Relaxed crystal structures

Be4Si3C5 (I-4m2), relaxed in r2SCAN:
{"group": "I-4m2", "cell": {"a": 3.059, "c": 21.923}, "sites": [["Si", "2a", 0, 0, 0], ["Si", "4e", 0, 0, 0.4005], ["Be", "4e", 0, 0, 0.1946], ["Be", "4e", 0, 0, 0.2942], ["C", "4f", 0, 0.5, 0.0499], ["C", "4f", 0, 0.5, 0.8481], ["C", "2c", 0, 0.5, 0.25]]}

Be4AlSi2C4N (P3m1), relaxed in r2SCAN:
{"group": "P3m1", "cell": {"a": 3.067, "c": 12.66}, "sites": [["N", "1a", 0, 0, 0], ["Be", "1b", "1/3", "2/3", 0.0288], ["Be", "1a", 0, 0, 0.1333], ["C", "1b", "1/3", "2/3", 0.1836], ["Be", "1c", "2/3", "1/3", 0.2308], ["Be", "1b", "1/3", "2/3", 0.3294], ["C", "1c", "2/3", "1/3", 0.3813], ["Al", "1a", 0, 0, 0.459], ["C", "1a", 0, 0, 0.6141], ["Si", "1b", "1/3", "2/3", 0.6616], ["C", "1b", "1/3", "2/3", 0.8129], ["Si", "1a", 0, 0, 0.8609]]}

Be4Si3BC3N (P3m1), relaxed in r2SCAN:
{"group": "P3m1", "cell": {"a": 3.098, "c": 12.544}, "sites": [["N", "1a", 0, 0, 0], ["Be", "1b", "1/3", "2/3", 0.0311], ["Be", "1a", 0, 0, 0.1351], ["C", "1b", "1/3", "2/3", 0.1842], ["Be", "1c", "2/3", "1/3", 0.2331], ["Be", "1b", "1/3", "2/3", 0.333], ["B", "1c", "2/3", "1/3", 0.394], ["Si", "1a", 0, 0, 0.4595], ["C", "1a", 0, 0, 0.6108], ["Si", "1b", "1/3", "2/3", 0.6599], ["C", "1b", "1/3", "2/3", 0.8114], ["Si", "1a", 0, 0, 0.8607]]}

Be4Si3BC3N (R3m), relaxed in r2SCAN:
{"group": "R3m", "cell": {"a": 3.098, "c": 37.61}, "sites": [["N", "3a", 0, 0, 0], ["Be", "3a", 0, 0, 0.677], ["Be", "3a", 0, 0, 0.0451], ["C", "3a", 0, 0, 0.7281], ["Be", "3a", 0, 0, 0.4111], ["Be", "3a", 0, 0, 0.7777], ["B", "3a", 0, 0, 0.4647], ["Si", "3a", 0, 0, 0.1533], ["C", "3a", 0, 0, 0.2038], ["Si", "3a", 0, 0, 0.5533], ["C", "3a", 0, 0, 0.6037], ["Si", "3a", 0, 0, 0.9536]]}

Be4GeSi2BC3N (R3m), relaxed in r2SCAN:
{"group": "R3m", "cell": {"a": 3.127, "c": 38.043}, "sites": [["N", "3a", 0, 0, 0], ["Be", "3a", 0, 0, 0.6769], ["Be", "3a", 0, 0, 0.0444], ["C", "3a", 0, 0, 0.7271], ["Be", "3a", 0, 0, 0.4102], ["Be", "3a", 0, 0, 0.7758], ["B", "3a", 0, 0, 0.4625], ["Ge", "3a", 0, 0, 0.153], ["C", "3a", 0, 0, 0.2058], ["Si", "3a", 0, 0, 0.5547], ["C", "3a", 0, 0, 0.6046], ["Si", "3a", 0, 0, 0.9541]]}

Be4Si3BC3N (P63mc), relaxed in r2SCAN:
{"group": "P6_3mc", "cell": {"a": 3.098, "c": 25.084}, "sites": [["N", "2a", 0, 0, 0], ["Be", "2b", "1/3", "2/3", 0.0154], ["Be", "2a", 0, 0, 0.0675], ["C", "2b", "1/3", "2/3", 0.0921], ["Be", "2b", "1/3", "2/3", 0.6165], ["Be", "2b", "1/3", "2/3", 0.1665], ["B", "2b", "1/3", "2/3", 0.697], ["Si", "2a", 0, 0, 0.2297], ["C", "2a", 0, 0, 0.3055], ["Si", "2b", "1/3", "2/3", 0.8299], ["C", "2b", "1/3", "2/3", 0.9057], ["Si", "2a", 0, 0, 0.4303]]}

Be12GeSi8B3C9N3 (P31m), relaxed in r2SCAN:
{"group": "P31m", "cell": {"a": 5.381, "c": 25.186}, "sites": [["N", "1a", 0, 0, 0], ["N", "2b", "1/3", "2/3", 0], ["Be", "3c", 0.3334, 0, 0.0154], ["Be", "1a", 0, 0, 0.0671], ["Be", "2b", "1/3", "2/3", 0.0671], ["C", "3c", 0.3335, 0, 0.0916], ["Be", "3c", 0.6667, 0, 0.1161], ["Be", "3c", 0.3332, 0, 0.1652], ["B", "3c", 0.6718, 0, 0.1957], ["Si", "1a", 0, 0, 0.2293], ["Ge", "2b", "1/3", "2/3", 0.2312], ["C", "1a", 0, 0, 0.3065], ["C", "2b", "1/3", "2/3", 0.3102], ["Si", "3c", 0.6685, 0, 0.3329], ["C", "3c", 0.668, 0, 0.4084], ["Si", "1a", 0, 0, 0.4331], ["Si", "2b", "1/3", "2/3", 0.4327], ["N", "1a", 0, 0, 0.5024], ["N", "2b", "1/3", "2/3", 0.5022], ["Be", "3c", 0.6666, 0, 0.5176], ["Be", "1a", 0, 0, 0.5694], ["Be", "2b", "1/3", "2/3", 0.5693], ["C", "3c", 0.6666, 0, 0.5939], ["Be", "3c", 0.3334, 0, 0.6182], ["Be", "3c", 0.6667, 0, 0.6678], ["B", "3c", 0.3333, 0, 0.6983], ["Si", "1a", 0, 0, 0.7309], ["Si", "2b", "1/3", "2/3", 0.7309], ["C", "1a", 0, 0, 0.8064], ["C", "2b", "1/3", "2/3", 0.8064], ["Si", "3c", 0.3333, 0, 0.8306], ["C", "3c", 0.3333, 0, 0.9062], ["Si", "1a", 0, 0, 0.9306], ["Si", "2b", "1/3", "2/3", 0.9306]]}

Be12GeSi8B3C9N3 (P63cm), relaxed in r2SCAN:
{"group": "P6_3cm", "cell": {"a": 5.381, "c": 25.189}, "sites": [["N", "2a", 0, 0, 0], ["N", "4b", "1/3", "2/3", 0.0003], ["Be", "6c", 0.3332, 0, 0.0156], ["Be", "2a", 0, 0, 0.0672], ["Be", "4b", "1/3", "2/3", 0.0673], ["C", "6c", 0.3331, 0, 0.0918], ["Be", "6c", 0.6666, 0, 0.1162], ["Be", "6c", 0.3335, 0, 0.1656], ["B", "6c", 0.6614, 0, 0.1961], ["Ge", "2a", 0, 0, 0.2309], ["Si", "4b", "1/3", "2/3", 0.2292], ["C", "2a", 0, 0, 0.3091], ["C", "4b", "1/3", "2/3", 0.3055], ["Si", "6c", 0.6649, 0, 0.3308], ["C", "6c", 0.6653, 0, 0.4064], ["Si", "2a", 0, 0, 0.4305], ["Si", "4b", "1/3", "2/3", 0.4309]]}
